Relaxed point defects in SrPbTi2O6 (I4mm)

Each is one defect in a periodic cell, named by the atoms that it adds and removes. Nearby atoms may have rearranged, and its site needn't be the most stable one. Unless it was free, the lattice is the bulk crystal's, which may come from another functional.

Pb in place of one O atom (O35Pb7Sr6Ti12, charge -1, atomic moments summing to 0.5 μB), loosely relaxed in r2SCAN:
60
Lattice="2.7583 -8.275 -4.0444 8.275 -2.7583 4.0444 -2.7583 -8.275 4.0444" pbc="T T T"
Ti 2.841 -11.111 -2.131
O 4.008 -9.553 -2.138
Pb 2.857 -13.741 -0.085
O 2.829 -11.067 -0.117
O 8.292 -11.135 -0.143
Pb 2.752 -8.67 -0.123
Pb 8.213 -8.316 -0.052
O 5.345 -8.102 -0.149
Pb 2.696 -5.755 -0.149
Sr 5.572 -10.967 -0.011
O 5.4 -13.538 0.116
Ti 0.075 -13.72 1.425
O 1.457 -15.109 1.537
O 1.238 -12.282 1.629
O 6.957 -15.067 1.731
O 9.704 -9.748 1.653
O 4.191 -15.276 1.841
O 4.185 -9.765 1.849
O 1.46 -9.571 1.833
O 6.956 -9.563 1.784
Ti 2.722 -16.49 1.914
Ti 8.336 -10.962 1.932
Ti 5.439 -8.251 1.943
Ti 0.052 -8.206 1.94
Ti 5.551 -13.755 2.022
O 9.552 -12.511 1.97
O 6.811 -12.325 2.026
Ti 2.754 -11.085 1.968
O 6.789 -6.836 1.95
O 4.269 -4.299 1.985
O 1.5 -4.021 2.015
O 3.98 -1.529 1.981
O 3.973 -12.537 2.078
O 1.301 -6.821 2.239
O 4.027 -7.034 2.252
Ti 2.875 -5.522 2.35
O 8.02 -16.551 3.656
O 5.549 -13.893 3.946
Sr 8.265 -13.676 3.874
O 2.572 -11.055 3.907
O 8.331 -10.859 3.918
O 0.003 -8.474 3.904
O 5.528 -8.439 3.876
Sr 7.969 -8.241 3.878
O 8.299 -5.528 3.922
Pb 0.043 -10.871 4.015
Sr 2.708 -8.37 4.001
Sr 3.042 -13.729 4.077
Pb 5.575 -11.046 4.064
Pb 5.645 -5.42 4.061
O 6.758 -15.296 5.822
O 4.004 -9.62 5.822
Ti 5.458 -8.275 5.833
O 6.982 -12.509 5.866
O 4.241 -12.332 5.884
O 6.963 -6.988 5.87
Ti 5.611 -13.827 5.971
Ti 2.739 -11.053 6.022
O 6.786 -9.771 5.973
Sr 5.545 -11.086 7.935

Pb in place of one Ti atom (O36Pb7Sr6Ti11, charge -2), relaxed in r2SCAN:
60
Lattice="2.7583 -8.275 -4.0444 8.275 -2.7583 4.0444 -2.7583 -8.275 4.0444" pbc="T T T"
O 4.041 -9.6 -2.179
Ti 2.815 -11.005 -2.042
O 8.2 -11.232 -0.216
O 2.781 -10.997 -0.185
O 5.437 -8.069 -0.23
Pb 2.86 -13.707 -0.102
O 5.48 -13.601 -0.063
Sr 5.558 -11.019 -0.051
Pb 2.86 -8.308 0.018
O 2.356 -5.83 0.259
O 1.659 -15.365 1.242
O 9.643 -9.878 1.541
O 4.274 -15.318 1.743
O 6.992 -15.042 1.702
O 4.295 -9.727 1.719
O 1.663 -9.281 1.731
O 4.249 -4.32 1.719
O 1.192 -11.773 1.79
O 6.99 -9.521 1.766
Ti 2.822 -16.564 1.935
Ti 5.533 -13.804 1.928
O 9.472 -12.571 1.908
O 9.271 -7.085 1.937
O 6.686 -6.742 1.922
O 1.456 -4.002 1.944
O 3.978 -1.617 1.939
O 3.938 -12.542 1.983
O 6.752 -12.295 1.971
Ti 2.798 -10.986 1.983
Ti 8.295 -11.03 1.994
Ti 0.091 -8.297 2.021
Ti 5.537 -8.27 1.996
O 3.945 -7.074 2.032
Ti 2.782 -5.527 1.999
Pb 0.199 -13.805 2.089
O 1.137 -6.758 2.299
O 8.14 -16.314 3.754
O 0.134 -8.726 3.825
O 5.513 -13.908 3.853
Sr 8.267 -13.737 3.863
O 2.718 -10.879 3.871
O 8.286 -10.874 3.88
O 5.541 -8.41 3.867
O 8.231 -5.411 3.866
Sr 2.802 -8.273 3.984
Sr 8.23 -8.251 4.031
Pb 5.55 -5.503 4.039
Pb 5.614 -16.556 4.087
Sr 2.953 -13.763 4.058
Pb 5.593 -11.052 4.084
Pb 0.075 -11.042 4.083
O 7.008 -12.548 5.782
O 4.238 -12.296 5.787
O 6.986 -7.007 5.819
Ti 5.554 -13.796 6.033
Ti 2.771 -11.036 6.031
O 6.746 -9.809 6.022
O 4.01 -9.573 5.965
Ti 5.54 -8.271 6.011
Sr 5.538 -11.102 7.97

Pb in place of one Ti atom (O36Pb7Sr6Ti11, charge -1, atomic moments summing to 1 μB), loosely relaxed in r2SCAN:
60
Lattice="2.7583 -8.275 -4.0444 8.275 -2.7583 4.0444 -2.7583 -8.275 4.0444" pbc="T T T"
O 4.04 -9.587 -2.162
Ti 2.807 -11.013 -2.042
O 8.22 -11.205 -0.21
O 2.781 -11.069 -0.183
O 5.455 -8.111 -0.2
Pb 2.909 -13.741 -0.108
Sr 5.555 -11.027 -0.047
Sr 0.013 -5.505 0.014
Pb 2.851 -8.319 0.067
O 2.582 -5.745 0.109
O 1.611 -15.236 1.462
O 9.65 -9.878 1.569
O 6.984 -15.052 1.692
O 4.257 -9.73 1.737
O 1.57 -9.403 1.74
O 4.263 -15.313 1.757
O 6.979 -9.538 1.763
O 4.244 -4.285 1.755
O 9.478 -12.576 1.925
O 6.758 -12.313 1.936
O 1.225 -11.969 1.857
O 9.264 -7.082 1.945
O 6.684 -6.743 1.908
O 1.455 -4.017 1.86
O 3.987 -1.578 1.928
Ti 2.815 -16.552 1.984
Pb 0.081 -13.791 1.993
Ti 5.546 -13.817 1.956
O 3.962 -12.549 1.961
Ti 2.82 -11.019 2.004
Ti 8.279 -11.048 1.997
Ti 0.069 -8.29 2.009
Ti 5.554 -8.27 2.004
O 3.948 -7.073 2.017
Ti 2.814 -5.514 1.985
O 1.178 -6.761 2.1
O 8.14 -16.315 3.753
O 5.513 -13.908 3.849
O 0.075 -8.564 3.845
Sr 8.301 -13.729 3.917
O 2.728 -10.894 3.872
O 8.264 -10.894 3.87
O 5.55 -8.407 3.869
O 2.692 -5.358 3.93
O 8.22 -5.392 3.868
Sr 2.889 -13.761 4.039
Sr 2.8 -8.273 3.987
Pb 5.563 -16.551 4.062
Pb 0.065 -10.997 4.102
Pb 5.591 -11.045 4.082
Pb 5.565 -5.503 4.051
O 6.995 -12.545 5.802
O 4.23 -12.297 5.786
O 6.988 -7.007 5.811
Ti 5.532 -13.771 6.047
Ti 2.783 -11.022 6.041
O 6.742 -9.802 6.01
O 4.017 -9.568 5.954
Ti 5.548 -8.266 5.991
Sr 5.568 -11.082 7.987

One Sr vacancy (O78Pb13Sr12Ti26, charge -2), relaxed in r2SCAN:
129
Lattice="11.0333 5.5167 0 8.275 -8.275 -4.0444 -2.7583 -2.7583 -12.1333" pbc="T T T"
O 9.626 -6.915 -14.356
O 9.629 -4.117 -14.362
O 6.967 -9.577 -14.268
O 4.123 -6.884 -14.348
O 6.896 -6.885 -14.35
O 12.404 -6.901 -14.349
O 12.403 -4.126 -14.349
O 15.093 -4.06 -14.264
Ti 5.514 -8.312 -14.163
Ti 13.832 -5.514 -14.163
Ti 8.265 -5.521 -14.15
Ti 11.037 -2.753 -14.146
O 5.516 -8.253 -12.321
O 2.752 -5.505 -12.314
O 8.272 -5.511 -12.319
O 13.767 -5.513 -12.318
O 0.091 -2.762 -12.289
O 5.52 -2.756 -12.317
O 11.029 -2.757 -12.316
O 8.275 -0.086 -12.289
Sr 8.272 -8.278 -12.13
Sr 2.765 -2.753 -12.1
Sr 8.283 -2.757 -12.109
Sr 13.794 -2.756 -12.129
Pb 5.521 -5.535 -12.011
Pb 11.061 -5.509 -12.02
Pb 5.557 0.044 -11.982
Pb 11.003 0.04 -11.985
O 6.879 -9.67 -10.331
O 4.148 -6.883 -10.323
O 6.882 -6.882 -10.321
O 9.667 -6.887 -10.324
O 12.398 -6.879 -10.319
O 4.162 -4.155 -10.312
O 6.885 -4.159 -10.317
O 9.677 -4.16 -10.313
O 15.186 -4.155 -10.33
O 1.385 -4.145 -10.299
O 12.399 -4.15 -10.319
O 1.386 -1.37 -10.307
O 4.166 -1.36 -10.309
O 6.893 -1.387 -10.307
O 9.664 -1.385 -10.304
O 12.395 -1.36 -10.314
O 6.821 1.304 -10.218
O 9.729 1.306 -10.217
Ti 5.52 -8.271 -10.111
Ti 2.756 -5.506 -10.103
Ti 8.286 -5.519 -10.101
Ti 13.795 -5.51 -10.112
Ti -0.04 -2.753 -10.116
Ti 5.536 -2.751 -10.102
Ti 11.029 -2.743 -10.101
Ti 2.762 0.001 -10.103
Ti 8.278 0.042 -10.114
O 2.767 -5.526 -8.271
O 8.28 -5.518 -8.282
O 13.794 -5.515 -8.28
O 0.021 -2.752 -8.274
O 5.521 -2.764 -8.271
O 11.033 -2.76 -8.27
O 16.542 -2.759 -8.289
O 2.76 -0.003 -8.271
O 8.275 -0.023 -8.272
Sr 5.525 -5.518 -8.07
Sr 11.035 -5.515 -8.064
Sr 5.527 0.006 -8.082
Sr 11.031 0.005 -8.079
Pb 2.749 -2.756 -7.97
Pb 8.284 -2.77 -7.952
Pb 8.281 2.761 -7.976
Pb 8.28 -8.272 -7.902
Pb 13.828 -2.757 -7.933
O 6.881 -6.881 -6.303
O 9.672 -6.879 -6.301
O 4.123 -4.126 -6.272
O 6.912 -4.127 -6.272
O 9.633 -4.123 -6.27
O 12.423 -4.127 -6.268
O 15.153 -4.115 -6.269
O 1.396 -1.395 -6.273
O 4.124 -1.398 -6.274
O 6.911 -1.396 -6.267
O 9.64 -1.392 -6.267
O 12.429 -1.4 -6.264
O 15.158 -1.399 -6.267
O 6.909 1.395 -6.287
O 9.637 1.394 -6.289
O 12.428 1.388 -6.277
Ti 5.527 -2.768 -6.06
Ti 11.028 -2.765 -6.051
Ti 2.762 0.002 -6.061
Ti 8.276 0.002 -6.066
Ti 13.802 -0.008 -6.056
Ti 11.038 2.762 -6.067
Ti 8.279 -5.555 -6.004
Ti 13.795 -5.515 -6.049
Ti 16.596 -2.758 -6.001
O 13.792 -5.516 -4.225
O 8.27 -5.424 -4.201
O 5.515 -2.759 -4.232
O 11.029 -2.762 -4.227
O 16.466 -2.758 -4.2
O 2.764 0.005 -4.24
O 8.277 0.013 -4.237
O 13.79 0.006 -4.229
O 11.03 2.753 -4.246
Sr 2.762 -2.754 -4.022
Sr 8.272 -2.751 -4.017
Sr 13.789 -2.758 -4.012
Sr 8.28 2.767 -4.024
Pb 11.002 -5.552 -3.894
Pb 5.558 -5.543 -3.892
Pb 5.484 0.002 -3.89
Pb 11.041 0.039 -3.892
O 1.395 -1.392 -2.262
O 9.638 4.122 -2.259
O 4.151 -4.149 -2.223
O 4.148 -1.359 -2.232
O 9.663 -1.355 -2.228
O 6.876 -1.348 -2.226
O 4.157 1.359 -2.225
O 6.886 1.375 -2.227
O 9.672 1.371 -2.227
O 12.391 1.369 -2.23
Ti 5.518 -2.753 -2.01
Ti 2.722 0.002 -1.957
Ti 8.283 0.017 -2.01
Ti 11.04 2.8 -1.958
